Relaxed structures from a DFT study of these cases:
- an O vacancy with 2 N in place of 2 O beside it near the interface of amorphous Al2O3 on amorphous InGaZnO4
- an O vacancy near the interface of amorphous Al2O3 on amorphous InGaZnO4

They can include metastable forms and reference structures, such as a clean host or a free molecule. Learned potentials proposed many of the starting structures, and made any amorphous part.

A periodic cell (Al52Ga20In20N2O155Zn20, charge +3, net moment 1 μB), relaxed in r2SCAN:
269
Lattice="11 0 0 0 11 0 0 0 25.6374" pbc="T T T"
O 7.555 9.442 0.234
Ga 8.275 3.763 0.349
O 0.256 9.884 0.266
In 2.557 3.917 0.529
O 5.631 7.113 0.568
Zn 3.562 0.514 0.732
Zn 7.024 0.233 0.783
Ga 5.667 5.256 1.097
O 8.943 5.346 1.084
In 3.538 7.475 1.117
In 9.396 9.063 1.069
O 5.88 3.209 1.19
In 10.938 6.117 1.183
O 1.367 7.699 1.156
O 3.817 5.344 1.356
O 9.083 2.67 1.608
Zn 10.983 2.882 1.645
O 3.323 9.776 1.612
O 0.385 0.964 1.746
O 3.082 2.182 1.667
Zn 1.448 9.627 1.872
O 0.927 4.459 2.177
O 5.791 0.282 2.375
O 8.729 10.638 2.405
O 9.62 7.537 2.543
Ga 5.764 2.115 2.6
O 6.378 5.563 2.858
Zn 8.422 5.828 2.956
Ga 10.311 0.306 3.075
O 4.286 7.682 3.1
Ga 2.815 2.033 3.467
Zn 8.835 2.894 3.515
O 0.343 9.735 3.491
In 4.238 9.873 3.515
O 1.02 6.712 3.709
O 7.144 2.106 3.824
O 4.566 2.703 3.905
Zn 4.951 4.718 3.964
Ga 1.309 4.874 3.985
Ga 10.707 7.98 3.984
In 7.326 10.936 4.135
O 2.881 0.369 4.178
O 9.351 4.573 4.246
Zn 2.845 7.12 4.284
In 6.016 7.331 4.303
O 1.589 3.013 4.374
O 10.076 1.484 4.466
O 5.988 9.395 4.499
O 3.175 5.195 4.584
O 7.915 6.911 4.992
Zn 1.554 10.205 5.025
O 2.91 8.844 5.115
O 8.746 10.074 5.432
Ga 5.685 2.465 5.511
O 6.143 4.273 5.524
Zn 0.121 2.98 5.689
O 10.637 8.159 5.785
O 6.551 0.932 5.94
O 0.83 4.936 5.92
In 8.277 5.01 5.95
O 5.015 6.843 6.119
In 9.736 0.571 6.432
In 2.775 4.122 6.43
O 4.114 2.401 6.611
In 8.635 8.263 6.569
Zn 0.255 6.561 6.745
O 0.798 10.8 6.721
In 3.849 8.324 6.918
O 9.719 2.652 7.031
Zn 2.705 0.976 7.083
O 1.491 2.593 7.233
Zn 5.641 5.405 7.32
O 4.102 10.431 7.291
O 9.368 6.332 7.391
O 1.717 7.715 7.6
In 6.306 10.846 7.646
O 7.41 4.432 7.766
O 7.018 8.853 7.777
Ga 0.786 9.327 7.862
O 8.404 0.44 8.087
O 3.989 4.566 8.111
In 8.051 2.562 8.466
O 6.042 1.905 8.646
Ga 4.376 2.727 8.567
O 10.095 9.082 8.616
In 0.195 3.083 8.812
Zn 8.455 5.555 9.005
O 4.166 8.348 9.037
O 3.289 1.197 9.116
O 5.961 6.145 9.211
Ga 3.833 10.251 9.192
O 1.918 9.802 9.33
O 10.903 1.184 9.624
Zn 2.235 7.669 9.553
In 6.29 8.183 9.619
O 9.372 3.831 9.66
O 5.649 10.413 9.795
In 9.34 10.905 9.895
Zn 1.614 0.558 10.104
O 1.571 3.919 10.143
Ga 9.98 7.924 10.121
Ga 4.662 5.304 10.185
O 8.31 7.104 10.22
O 4.491 3.445 10.399
O 0.495 6.971 10.384
Zn 6.075 1.264 10.529
O 8.028 1.453 10.557
O 3.19 6.421 10.711
Ga 2.861 3.023 11.223
O 9.779 9.412 11.281
In 9.054 2.867 11.632
In 1.343 5.467 11.601
O 2.227 1.383 11.714
O 3.381 9.36 11.814
O 5.438 5.94 11.922
Zn 7.519 6.297 11.922
Ga 4.24 7.526 11.908
O 5.893 8.519 11.9
O 5.199 1.271 12.221
Zn 4.983 10.37 12.335
O 10.874 3.368 12.422
O 8.203 4.597 12.417
O 2.796 4.233 12.602
O 10.18 1.173 12.781
Ga 1.03 1.243 13.065
Ga 9.803 8.93 13.053
O 8.312 7.77 13.186
Zn 4.391 4.931 13.324
Ga 2.277 9.079 13.284
O 3.24 7.297 13.425
O 0.544 8.215 13.362
O 0.43 5.514 13.531
Ga 5.934 2.091 13.646
O 7.799 2.213 13.691
Ga 6.695 8.486 13.663
O 1.497 10.688 13.91
O 5.91 3.91 14.025
Al 7.8 4.071 14.045
O 6.295 10.24 14.01
Al 0.07 3.915 14.18
O 1.003 2.43 14.42
O 9.546 9.982 14.54
Al 0.63 6.896 14.558
In 9.327 1.124 14.792
O 9.423 3.722 14.968
O 7.542 5.585 15.001
O 5.741 7.629 15.086
O 3.108 9.18 15.073
Al 3.656 7.467 15.236
O 5.338 1.479 15.323
O 4.159 5.681 15.305
O 1.976 6.703 15.639
O 10.218 7.215 15.551
Al 1.95 10.386 15.641
Al 6.215 10.973 15.609
Al 5.874 5.598 15.705
O 3.109 3.376 15.853
Al 8.654 6.505 16.031
Al 9.875 8.963 15.957
Al 1.485 2.484 16.127
O 0.698 4.246 16.066
Al 2.519 5.034 16.062
O 7.836 0.423 16.201
O 2.287 0.94 16.312
Al 4.63 2.727 16.411
O 8.222 8.28 16.35
O 0.49 9.608 16.42
O 10.548 1.85 16.584
Al 6.474 8.229 16.748
O 5.543 9.782 16.726
Al 9.89 3.563 16.762
O 5.772 4.074 16.752
O 6.595 6.455 17.213
O 4.013 7.649 17.248
N 8.875 5.201 17.388
O 8.083 2.861 17.54
O 2.765 10.13 17.715
Al 7.94 1.135 17.818
Al 7.165 4.342 17.782
Al 4.229 9.295 17.796
O 4.375 1.865 17.916
O 2.615 5.2 17.851
Al 2.688 1.002 18.149
O 1.645 2.54 18.061
Al 1.052 9.542 18.133
Al 2.912 6.834 18.37
O 10.494 3.493 18.532
O 6.529 0.45 18.642
Al 10.935 1.721 18.621
O 6.705 8.477 18.62
Al 1.341 4.228 18.695
O 1.55 7.908 18.677
O 10.309 9.03 18.686
O 9.353 0.738 18.791
O 0.918 0.18 18.855
Al 7.325 6.861 18.871
O 0.339 5.711 19.078
Al 9.727 4.99 19.179
O 9.044 6.733 19.184
Al 10.858 7.42 19.323
Al 5.159 1.406 19.465
N 6.705 5.184 19.481
O 4.538 9.31 19.622
Al 6.401 9.93 19.701
Al 9.489 10.231 19.705
O 3.388 0.894 19.893
O 3.842 6.576 19.956
O 0.47 1.914 20.447
O 2.052 4.139 20.366
O 6.109 2.588 20.482
O 7.972 9.991 20.501
Al 0.928 0.199 20.764
Al 4.716 7.904 20.796
O 5.572 0.178 20.868
O 9.643 4.669 20.904
O 2.041 9.774 20.864
Al 6.071 4.276 20.993
Al 3.732 10.507 20.977
Al 3.045 5.415 21.093
O 0.03 7.492 21.072
O 10.4 10.389 21.148
O 6.293 8.365 21.38
Al 1.33 2.964 21.503
O 4.415 4.431 21.678
Al 0.039 5.772 21.814
Al 1.603 8.215 21.823
Al 6.639 1.462 21.892
O 1.853 6.296 22.03
O 3.553 8.298 22.045
Al 7.551 9.423 22.131
O 8.262 2.257 22.307
O 7.152 4.801 22.327
Al 8.856 4.167 22.427
O 0.973 0.47 22.571
O 2.664 2.423 22.576
O 0.431 4.014 22.587
O 3.857 10.935 22.783
Al 10.563 10.232 22.932
Al 4.137 3.256 23.004
O 9.042 9.011 23.003
O 6.911 10.917 22.969
O 5.619 2.305 23.129
O 9.744 5.901 23.063
O 0.752 8.865 23.312
Al 2.44 0.809 23.368
O 4.968 6.37 23.436
Al 6.526 5.734 23.732
Al 4.107 7.839 23.664
Al 9.251 7.41 23.794
Al 5.315 10.769 23.809
Al 8.767 1.745 23.943
O 9.993 0.497 24.238
O 9.334 3.536 24.204
O 7.534 7.136 24.182
O 5.33 9.047 24.233
Al 0.124 3.924 24.32
O 4.085 3.422 24.738
O 2.791 7.966 24.775
O 2.148 0.474 25.021
Al 5.738 2.583 25.064
O 6.678 4.574 25.089
Al 1.022 8.369 25.052
O 7.516 1.915 25.197
O 1.003 5.141 25.202
O 10.256 7.625 25.233
Al 6.542 8.198 25.223
O 5.209 0.765 25.272
O 0.601 2.553 25.319
Al 0.444 0.717 25.544

A periodic cell (Al52Ga20In20N2O155Zn20, charge +4), relaxed in r2SCAN:
269
Lattice="11 0 0 0 11 0 0 0 25.6374" pbc="T T T"
O 7.626 9.45 0.206
O 0.236 9.862 0.296
Ga 8.287 3.743 0.359
In 2.596 3.92 0.509
O 5.705 7.144 0.591
Zn 3.559 0.487 0.721
Zn 7.023 0.193 0.8
Ga 5.701 5.265 1.141
O 9.014 5.314 1.065
In 10.989 6.089 1.054
In 3.589 7.487 1.098
O 1.394 7.678 1.1
In 9.424 9.033 1.086
O 5.914 3.153 1.229
O 3.851 5.362 1.328
O 3.097 2.165 1.633
O 9.088 2.656 1.629
Zn 10.995 2.874 1.622
O 3.365 9.739 1.601
O 0.387 0.958 1.754
Zn 1.489 9.591 1.871
O 0.974 4.455 2.093
O 5.846 0.238 2.4
O 9.683 7.483 2.502
O 8.786 10.572 2.494
Ga 5.828 2.061 2.638
O 6.429 5.517 2.896
Zn 8.495 5.772 2.938
Ga 10.376 0.269 3.126
O 4.365 7.652 3.098
Ga 2.857 1.989 3.436
O 0.404 9.682 3.491
In 4.329 9.84 3.503
Zn 8.877 2.804 3.55
O 1.123 6.682 3.674
O 7.173 2.057 3.904
O 4.606 2.655 3.92
Ga 1.359 4.84 3.927
Ga 10.777 7.91 3.947
Zn 5.017 4.659 4.009
O 2.928 0.314 4.127
O 9.385 4.513 4.222
In 7.439 10.888 4.247
O 1.595 2.974 4.284
Zn 2.935 7.075 4.29
In 6.093 7.297 4.333
O 10.097 1.413 4.537
O 6.076 9.354 4.5
O 3.224 5.138 4.558
O 7.978 6.866 5.048
Zn 1.632 10.134 5.01
O 3.012 8.797 5.125
Ga 5.705 2.363 5.545
Zn 0.123 2.884 5.619
O 6.177 4.191 5.6
O 8.822 10.073 5.619
O 10.684 8.059 5.742
O 0.85 4.87 5.861
O 6.577 0.847 6.01
In 8.37 4.954 5.958
O 5.061 6.764 6.134
In 2.78 4.042 6.382
O 4.103 2.308 6.586
In 9.831 0.51 6.7
Zn 0.335 6.499 6.722
In 8.724 8.22 6.663
O 0.904 10.712 6.715
O 9.691 2.648 7.028
In 3.925 8.267 6.954
Zn 2.717 0.873 7.088
O 1.48 2.51 7.14
Zn 5.683 5.329 7.337
O 9.463 6.218 7.389
O 4.149 10.345 7.368
O 1.804 7.627 7.583
In 6.372 10.787 7.748
O 7.451 4.446 7.793
O 7.008 8.761 7.808
Ga 0.844 9.234 7.852
O 3.999 4.496 8.052
O 8.423 0.395 8.317
O 10.127 8.887 8.432
In 8.047 2.541 8.526
Ga 4.349 2.668 8.536
O 6.026 1.881 8.625
In 0.22 3.054 8.738
Zn 8.557 5.51 9.021
O 3.274 1.14 9.096
O 4.18 8.268 9.107
O 5.904 6.07 9.21
O 10.921 1.045 9.283
Ga 3.835 10.176 9.274
O 1.917 9.707 9.353
Zn 2.223 7.552 9.559
O 9.451 3.829 9.656
In 6.317 8.122 9.669
O 5.646 10.392 9.871
Zn 1.582 0.515 10.025
O 1.619 3.897 10.017
Ga 9.972 7.917 10.024
Ga 4.62 5.241 10.223
O 8.304 7.052 10.195
In 9.353 0.166 10.313
O 0.455 6.897 10.324
O 4.477 3.375 10.381
Zn 5.995 1.35 10.545
O 7.918 1.71 10.6
O 3.149 6.351 10.743
Ga 2.819 2.992 11.17
O 9.718 9.34 11.204
O 2.127 1.38 11.639
In 1.112 5.303 11.583
In 9.154 2.971 11.697
O 3.415 9.365 11.759
O 5.396 5.863 11.932
Ga 4.206 7.488 11.914
O 5.9 8.418 11.943
Zn 7.553 6.35 11.976
O 10.043 0.952 12.292
O 5.208 1.217 12.262
Zn 5.052 10.31 12.325
O 0.027 3.487 12.361
O 8.189 4.638 12.445
O 2.769 4.206 12.56
Ga 0.789 1.274 12.872
Ga 9.793 8.968 13.012
O 8.296 7.809 13.199
Ga 2.272 9.144 13.223
Zn 4.357 4.852 13.343
O 0.538 8.29 13.314
O 3.218 7.373 13.434
O 0.376 5.604 13.538
Ga 5.984 2.011 13.682
O 7.854 2.225 13.72
Ga 6.671 8.441 13.775
O 1.445 10.76 13.78
O 5.882 3.841 13.995
Al 10.984 3.973 14.144
Al 7.742 4.116 14.069
O 6.287 10.207 14.065
O 0.444 2.169 14.454
Al 0.618 6.979 14.527
O 9.516 10.052 14.488
In 9.377 1.171 14.793
O 9.346 3.845 14.97
O 7.439 5.647 14.988
O 3.01 9.238 15.087
Al 3.592 7.497 15.239
O 5.649 7.624 15.159
O 4.069 5.661 15.271
O 5.356 1.445 15.365
O 10.175 7.305 15.461
Al 1.79 10.444 15.515
O 1.929 6.744 15.647
Al 5.776 5.631 15.744
Al 6.245 10.936 15.677
O 3.033 3.335 15.811
O 0.728 4.244 15.85
Al 9.779 9.006 15.901
Al 2.416 5.021 16.026
Al 8.662 6.519 15.993
Al 1.325 2.497 16.105
O 7.87 0.462 16.225
O 2.108 0.937 16.312
O 8.15 8.285 16.308
Al 4.594 2.738 16.389
O 0.386 9.666 16.405
O 10.412 1.995 16.72
Al 9.639 3.68 16.807
O 5.715 4.078 16.77
O 5.578 9.739 16.823
Al 6.479 8.108 16.904
O 6.435 6.349 17.28
O 3.896 7.665 17.25
N 8.921 5.378 17.389
O 7.995 3.03 17.539
Al 4.146 9.315 17.74
Al 7.92 1.311 17.785
Al 7.145 4.65 17.767
O 2.699 10.164 17.816
O 4.265 1.869 17.885
O 2.324 5.256 17.865
Al 2.592 1.037 18.137
O 1.574 2.592 18.055
Al 0.966 9.592 18.114
Al 2.787 6.859 18.352
O 6.489 0.603 18.569
Al 10.856 1.847 18.595
O 10.49 3.719 18.553
O 1.391 7.885 18.682
O 6.762 8.453 18.686
O 0.838 0.256 18.846
O 10.275 9.158 18.771
O 9.263 0.905 18.859
Al 1.271 4.2 18.855
Al 9.574 5.226 19.118
Al 5.084 1.501 19.428
Al 6.389 10.074 19.492
O 9.118 6.973 19.63
Al 10.796 7.615 19.573
O 4.577 9.342 19.581
N 7.08 5.219 19.728
Al 7.419 7.181 19.741
Al 9.447 10.388 19.715
O 0.196 5.668 19.847
O 3.335 0.985 19.926
O 3.822 6.597 19.908
O 8.394 4.516 20.328
O 0.441 2.035 20.4
O 2.179 4.108 20.414
O 7.901 9.995 20.441
O 6.053 2.611 20.489
Al 0.922 0.301 20.717
Al 4.748 7.917 20.684
O 5.563 0.188 20.801
O 2.07 9.877 20.883
Al 6.146 4.275 21.046
Al 3.75 10.584 20.961
Al 3.13 5.426 21.101
O 6.495 7.962 21.223
O 10.36 10.542 21.158
O 0.194 7.758 21.267
Al 1.348 2.968 21.522
O 4.489 4.472 21.714
Al 0.263 5.949 21.705
Al 6.628 1.462 21.846
Al 1.745 8.389 21.903
O 3.702 8.388 22.012
O 2.002 6.356 22.077
Al 7.572 9.407 22.072
O 8.263 2.269 22.269
O 0.245 4.058 22.407
Al 8.771 4.199 22.356
O 0.98 0.652 22.512
O 7.077 4.744 22.5
O 9.646 5.927 22.608
O 2.643 2.548 22.69
O 3.861 0.002 22.782
O 9.066 9.001 22.915
Al 10.585 10.313 22.907
O 6.901 10.881 22.885
Al 4.192 3.287 23.029
O 5.618 2.238 23.14
Al 2.438 0.868 23.378
O 0.877 9.089 23.356
O 4.96 6.367 23.54
Al 9.277 7.37 23.63
Al 4.159 7.864 23.659
Al 6.51 5.733 23.838
Al 5.333 10.802 23.784
Al 8.787 1.786 23.912
O 9.989 0.505 24.215
O 9.321 3.599 24.15
Al 0.128 3.868 24.218
O 7.593 7.118 24.166
O 5.417 9.057 24.174
O 2.832 8.022 24.745
O 4.159 3.424 24.767
O 2.13 0.456 25.016
O 10.343 7.551 25.046
Al 1.055 8.408 25.024
Al 5.756 2.541 25.11
O 1.046 5.08 25.068
O 7.546 1.927 25.177
O 6.704 4.608 25.203
Al 6.607 8.204 25.204
O 5.244 0.727 25.295
O 0.543 2.519 25.268
Al 0.428 0.699 25.554

A periodic cell (Al52Ga20In20N2O155Zn20, charge +4), relaxed in r2SCAN:
269
Lattice="11 0 0 0 11 0 0 0 25.6374" pbc="T T T"
Ga 8.263 3.74 0.312
O 7.551 9.43 0.253
O 0.264 9.869 0.264
In 2.565 3.913 0.522
O 5.645 7.114 0.621
Zn 3.554 0.507 0.732
Zn 6.977 0.209 0.766
Ga 5.669 5.248 1.106
O 8.938 5.312 1.089
In 3.543 7.466 1.132
In 9.394 9.062 1.08
O 5.869 3.199 1.194
In 10.936 6.103 1.177
O 1.367 7.681 1.173
O 3.821 5.332 1.376
O 9.093 2.709 1.625
Zn 0.007 2.869 1.635
O 3.33 9.772 1.632
O 0.376 0.951 1.742
O 3.079 2.176 1.676
Zn 1.452 9.613 1.871
O 0.917 4.461 2.188
O 5.808 0.286 2.407
O 8.74 10.631 2.431
Ga 5.773 2.12 2.613
O 9.614 7.519 2.555
O 6.379 5.541 2.887
Zn 8.419 5.818 2.95
Ga 10.326 0.291 3.087
O 4.285 7.669 3.128
Ga 2.821 2.027 3.474
Zn 8.846 2.876 3.531
O 0.355 9.721 3.504
In 4.245 9.87 3.531
O 1.027 6.713 3.747
O 7.139 2.132 3.86
O 4.572 2.712 3.921
Zn 4.936 4.716 3.969
Ga 1.307 4.872 3.993
Ga 10.701 7.972 3.991
In 7.331 10.927 4.142
O 2.893 0.369 4.204
O 9.36 4.571 4.229
Zn 2.846 7.122 4.309
In 6.025 7.323 4.32
O 1.598 3.016 4.375
O 10.085 1.479 4.471
O 5.996 9.382 4.508
O 3.175 5.198 4.606
O 7.916 6.905 5.034
Zn 1.562 10.199 5.038
O 2.924 8.842 5.142
O 8.75 10.073 5.449
Ga 5.686 2.447 5.521
O 6.139 4.276 5.576
Zn 0.13 2.951 5.681
O 10.628 8.146 5.797
O 6.535 0.903 5.942
O 0.825 4.926 5.939
In 8.343 5.009 5.956
O 5.023 6.843 6.151
In 9.734 0.572 6.449
In 2.769 4.11 6.441
O 4.116 2.395 6.623
In 8.635 8.274 6.599
O 0.79 10.791 6.728
Zn 0.283 6.568 6.751
O 9.696 2.671 7.005
In 3.855 8.329 6.954
Zn 2.708 0.962 7.097
O 1.483 2.558 7.202
Zn 5.676 5.398 7.309
O 4.091 10.431 7.326
O 9.396 6.324 7.404
O 1.722 7.725 7.619
In 6.308 10.854 7.674
O 7.428 4.47 7.769
O 7.011 8.853 7.803
Ga 0.78 9.335 7.885
O 8.413 0.44 8.109
O 4.016 4.576 8.094
In 8.072 2.563 8.489
O 6.064 1.922 8.633
Ga 4.387 2.725 8.564
O 10.081 9.076 8.612
In 0.227 3.091 8.804
Zn 8.499 5.553 9.014
O 3.281 1.211 9.142
O 4.161 8.365 9.084
O 5.928 6.154 9.173
Ga 3.825 10.274 9.236
O 1.903 9.807 9.357
O 10.891 1.206 9.64
O 9.394 3.846 9.619
Zn 2.212 7.665 9.577
In 6.296 8.2 9.652
O 5.648 10.457 9.805
In 9.331 10.922 9.938
O 1.69 3.936 10.007
Zn 1.592 0.553 10.148
Ga 9.972 7.929 10.124
Ga 4.615 5.307 10.152
O 8.305 7.086 10.216
O 4.532 3.444 10.375
O 0.48 6.963 10.382
Zn 6.089 1.322 10.546
O 8.043 1.504 10.569
O 3.176 6.434 10.714
Ga 2.882 3.014 11.165
O 9.781 9.405 11.284
In 9.201 2.842 11.641
In 1.228 5.387 11.587
O 2.173 1.432 11.733
O 5.885 8.534 11.85
O 3.382 9.421 11.821
O 5.45 5.945 11.874
Zn 7.546 6.277 11.944
Ga 4.222 7.569 11.888
O 5.21 1.352 12.234
O 10.941 3.735 12.183
O 8.203 4.555 12.397
Zn 4.968 10.441 12.368
O 2.853 4.267 12.51
O 10.128 1.175 12.81
Ga 0.958 1.315 13.089
Ga 9.815 8.936 13.067
O 8.308 7.776 13.151
Zn 4.373 5.017 13.3
Ga 2.265 9.133 13.286
O 3.265 7.326 13.419
O 0.553 8.255 13.418
Ga 6.702 8.534 13.615
Ga 5.939 2.167 13.671
O 0.654 5.584 13.697
O 7.793 2.28 13.825
Al 0.009 4.003 13.931
O 6.322 10.304 13.945
O 1.471 10.758 13.911
O 5.904 4.011 14.059
Al 7.865 4.105 14.06
O 1.003 2.626 14.372
O 9.514 9.937 14.566
Al 0.683 6.98 14.674
In 9.311 1.054 14.769
O 9.522 3.911 14.966
O 7.557 5.604 14.991
O 5.693 7.749 14.987
O 3.09 9.223 15.048
Al 3.722 7.518 15.215
O 5.303 1.482 15.295
O 4.178 5.701 15.282
O 10.22 7.222 15.625
Al 1.933 10.425 15.629
Al 6.213 10.989 15.571
Al 5.879 5.417 15.654
O 2.04 6.776 15.741
O 3.092 3.399 15.859
Al 8.622 6.533 16.045
Al 9.84 8.962 16.006
Al 1.449 2.515 16.117
Al 2.562 5.077 16.09
O 7.826 0.405 16.189
O 2.279 0.979 16.288
O 8.167 8.287 16.336
Al 4.579 2.676 16.418
O 0.482 9.62 16.421
O 10.552 1.836 16.468
O 0.757 4.25 16.485
Al 9.932 3.523 16.741
O 5.779 3.967 16.745
Al 6.392 8.216 16.674
O 5.547 9.828 16.709
O 6.464 6.448 17.083
O 4.093 7.715 17.222
O 8.13 2.857 17.457
N 8.764 5.337 17.54
O 2.771 10.158 17.693
Al 7.957 1.123 17.795
Al 4.256 9.352 17.804
O 4.362 1.821 17.924
Al 7.107 4.232 17.869
O 2.741 5.218 17.875
O 1.611 2.474 18.113
Al 1.083 9.534 18.11
Al 2.684 1 18.156
Al 3.039 6.851 18.34
Al 1.316 4.253 18.479
O 10.399 3.406 18.555
O 8.852 6.491 18.644
O 6.627 8.419 18.61
O 6.549 0.452 18.651
Al 10.948 1.689 18.701
O 1.658 7.913 18.655
O 10.324 8.922 18.67
O 9.37 0.677 18.754
Al 7.039 6.726 18.768
O 0.896 0.124 18.894
O 0.26 5.697 18.926
Al 9.713 4.89 19.203
Al 0.054 7.391 19.266
Al 5.157 1.384 19.48
N 6.641 5.094 19.454
O 4.526 9.319 19.633
Al 6.409 9.905 19.687
Al 9.513 10.166 19.683
O 3.381 0.878 19.909
O 3.864 6.599 19.962
O 1.972 4.183 20.279
O 0.449 1.867 20.498
O 6.084 2.562 20.503
O 7.988 9.924 20.47
Al 0.927 0.153 20.797
Al 4.719 7.912 20.814
O 5.586 0.15 20.874
O 9.65 4.738 20.924
O 2.048 9.738 20.878
Al 6.063 4.281 20.953
Al 3.031 5.396 21.029
O 0.035 7.431 21.01
Al 3.736 10.495 20.987
O 10.397 10.332 21.147
Al 1.338 2.993 21.443
O 6.284 8.361 21.417
O 4.39 4.425 21.665
Al 0.053 5.757 21.84
Al 1.622 8.184 21.832
Al 6.629 1.46 21.894
O 1.866 6.284 22.018
O 3.558 8.288 22.07
Al 7.554 9.417 22.122
O 8.259 2.259 22.3
O 7.132 4.788 22.337
Al 8.833 4.17 22.427
O 2.647 2.412 22.542
O 0.972 0.39 22.603
O 0.441 4.006 22.576
O 3.86 10.933 22.791
Al 10.554 10.188 22.937
Al 4.124 3.248 22.985
O 9.032 8.991 23.014
O 6.927 10.916 22.974
O 5.606 2.287 23.144
O 9.763 5.895 23.093
O 0.724 8.79 23.31
Al 2.436 0.807 23.363
O 4.954 6.352 23.506
Al 6.518 5.72 23.735
Al 4.108 7.831 23.684
Al 9.245 7.397 23.815
Al 5.322 10.76 23.807
Al 8.761 1.725 23.929
O 9.982 0.475 24.24
O 9.331 3.526 24.199
O 7.534 7.112 24.209
Al 0.125 3.911 24.307
O 5.331 9.042 24.255
O 4.067 3.4 24.73
O 2.792 7.969 24.799
O 2.152 0.482 25.024
Al 5.725 2.575 25.059
O 6.669 4.565 25.101
Al 1.02 8.346 25.059
O 7.522 1.921 25.203
O 1.003 5.124 25.204
Al 6.54 8.182 25.237
O 5.221 0.747 25.287
O 0.586 2.541 25.317
O 10.243 7.611 25.265
Al 0.439 0.702 25.53
